Relaxed point defects in SrNb8O14 (Pbam)

Each is one defect in a periodic cell, named by the atoms that it adds and removes. Nearby atoms may have rearranged, and its site needn't be the most stable one. Unless it was free, the lattice is the bulk crystal's, which may come from another functional.

One interstitial Al atom (AlNb32O56Sr4, charge +3), loosely relaxed in r2SCAN:
93
Lattice="9.2551 0 5.9489 -9.2551 0 5.9489 0 -10.2815 5.9489" pbc="T T T"
Sr 0.03 -0.071 0.107
O -2.442 -1.871 2.977
Nb 1.045 -1.707 2.972
O -0.022 -0.008 2.971
O -2.451 -4.257 4.506
O -4.609 -2.628 4.487
O 0.021 -2.514 4.496
O 2.194 -0.879 4.468
O -0.062 -7.795 4.553
Nb -1.215 -5.918 4.589
Nb 1.129 -4.352 4.562
Nb -3.481 -0.8 4.565
Nb 5.779 -0.813 4.591
Sr 0.028 -0.071 5.841
O 2.424 -3.581 5.931
Nb -5.759 -1.696 5.944
O 7.096 -1.523 5.935
Nb 1.082 -6.829 5.954
O -2.494 -6.704 5.962
Sr -4.631 -5.088 5.999
Nb -1.144 -3.441 5.954
Nb 3.491 -1.701 5.951
O -2.16 -1.522 5.962
O 2.455 -6.026 7.314
Nb -1.193 -5.939 7.332
Nb 1.13 -4.337 7.311
Nb -3.477 -0.812 7.306
Nb 5.777 -0.803 7.336
O -2.208 -9.397 7.384
O -0.048 -7.746 7.426
O -2.455 -4.258 7.405
O 6.802 -4.261 7.389
O -4.61 -2.596 7.42
O 4.644 -2.63 7.409
O -9.234 -2.516 7.398
O 0.024 -2.545 7.42
O -7.062 -0.878 7.426
O 2.167 -0.891 7.409
O 4.67 -7.752 7.592
O 4.71 -10.083 8.924
Nb -1.079 -8.606 8.923
O 2.427 -8.398 8.921
Al 5.802 -8.362 8.924
O 7.055 -7.061 8.921
O -2.218 -6.993 8.923
Nb -5.765 -6.803 8.922
Nb 3.342 -6.664 8.92
O 0.007 -5.16 8.922
O 4.645 -5.209 8.935
O 9.211 -5.172 8.92
O -4.672 -5.134 8.927
Nb -3.563 -3.477 8.92
Nb 5.677 -3.458 8.922
O 2.229 -3.359 8.921
O -7.092 -3.322 8.919
O -2.474 -1.836 8.923
Nb 1.135 -1.766 8.922
O -0.033 -0.071 8.924
O 4.613 0 8.923
O 6.879 -9.275 10.237
O 4.669 -7.753 10.255
O -4.717 -7.661 10.44
O -0.048 -7.746 10.417
O -6.88 -6.028 10.432
O -2.455 -4.257 10.439
O -4.609 -2.594 10.424
O 0.024 -2.544 10.424
O 2.17 -0.892 10.434
Nb -5.827 -9.495 10.507
O -2.206 -9.398 10.462
O 2.45 -6.028 10.526
Nb -1.192 -5.938 10.514
Nb 1.13 -4.336 10.533
Nb 3.402 -9.495 10.553
Nb -3.539 -8.588 11.823
Sr -4.631 -5.083 11.832
O -7.113 -8.704 11.893
O 2.141 -8.704 11.901
Nb 1.081 -6.827 11.889
O -2.496 -6.707 11.88
O 2.426 -3.578 11.91
Nb -1.143 -3.444 11.888
Nb 5.719 -8.584 11.972
Nb -5.849 -9.498 13.238
Nb 3.426 -9.497 13.288
O -0.063 -7.797 13.289
Nb -1.216 -5.919 13.253
Nb 1.128 -4.354 13.276
O 4.537 -7.663 13.354
O 2.379 -6.028 13.358
O -2.377 -9.275 13.556
Nb -0.725 -8.643 14.871
O 2.345 -8.435 14.871

One interstitial Al atom (AlNb32O56Sr4, charge +1), loosely relaxed in r2SCAN:
93
Lattice="9.2551 0 5.9489 -9.2551 0 5.9489 0 -10.2815 5.9489" pbc="T T T"
Nb 1.074 -1.719 2.896
O -2.468 -1.827 3.035
O -0.032 -0.032 3.018
O 2.39 -0.961 4.277
O -2.438 -4.234 4.509
O -4.616 -2.598 4.479
O 0.063 -2.536 4.478
Nb -1.194 -5.911 4.578
Nb 1.137 -4.354 4.567
Nb -3.569 -0.767 4.574
Nb 5.821 -0.786 4.56
Nb 1.107 -6.807 5.948
O -2.48 -6.688 5.948
Sr 4.581 -5.089 5.946
O 2.423 -3.542 5.946
Nb -1.13 -3.426 5.946
Nb -5.779 -1.709 5.945
Nb 3.602 -1.728 5.947
O 7.088 -1.569 5.949
Sr 0.804 -0.659 5.947
O -1.991 -1.206 5.952
Nb -1.196 -5.913 7.318
Nb 1.136 -4.353 7.325
Nb -3.574 -0.771 7.326
Nb 5.823 -0.786 7.339
O -2.184 -9.405 7.406
O -0.025 -7.746 7.412
O 4.454 -7.627 7.431
O 2.399 -6.005 7.411
O 6.787 -4.288 7.412
O -2.437 -4.234 7.385
O -4.619 -2.604 7.413
O 4.7 -2.632 7.407
O 0.063 -2.536 7.414
O -7.131 -0.882 7.354
O 2.39 -0.961 7.615
O -4.67 -5.131 8.839
O -4.62 -10.246 8.935
O 4.63 -10.248 8.911
Nb -1.012 -8.596 8.859
O -2.198 -7 8.893
Nb -5.757 -6.792 8.87
O -0.043 -5.152 8.924
O 9.213 -5.156 8.919
Nb -3.562 -3.473 8.913
Nb 5.693 -3.472 8.93
O -7.096 -3.357 8.885
O -2.47 -1.827 8.863
O -0.029 -0.03 8.869
O 2.392 -8.441 8.969
O 7.059 -6.999 8.954
Nb 3.497 -6.792 8.974
O 4.589 -5.133 9.007
O 2.158 -3.356 8.954
Nb 1.071 -1.718 8.998
O 7.073 -9.408 10.438
O 4.585 -7.663 10.433
O 9.232 -7.745 10.432
O -4.798 -7.628 10.411
O -6.856 -6.006 10.435
O -2.468 -4.285 10.429
O -4.554 -2.632 10.435
Nb -5.904 -9.488 10.506
Nb 3.49 -9.487 10.518
O -2.346 -9.267 10.463
O -0.12 -7.802 10.461
O 2.365 -6.061 10.471
Nb -1.223 -5.961 10.52
Nb 1.112 -4.388 10.529
O -0.007 -2.549 10.459
O 2.129 -0.881 10.483
Al -1.426 -9.667 11.911
O 2.16 -8.784 11.897
O -7.197 -8.748 11.896
Nb 5.745 -8.583 11.898
Nb -3.781 -8.478 11.896
Nb 1.049 -6.887 11.896
O -2.556 -6.695 11.895
Sr 4.604 -5.133 11.895
O 2.412 -3.603 11.896
Nb -1.162 -3.478 11.897
Sr -0.038 -0.062 11.901
Nb -5.904 -9.491 13.285
Nb 3.49 -9.49 13.275
O -2.36 -9.269 13.345
O -0.139 -7.822 13.311
O 2.368 -6.063 13.32
Nb -1.224 -5.965 13.272
Nb 1.11 -4.392 13.262
O -0.007 -2.553 13.335
O 4.585 -7.666 13.361
O 2.391 -8.441 14.821
Nb -1.014 -8.596 14.941
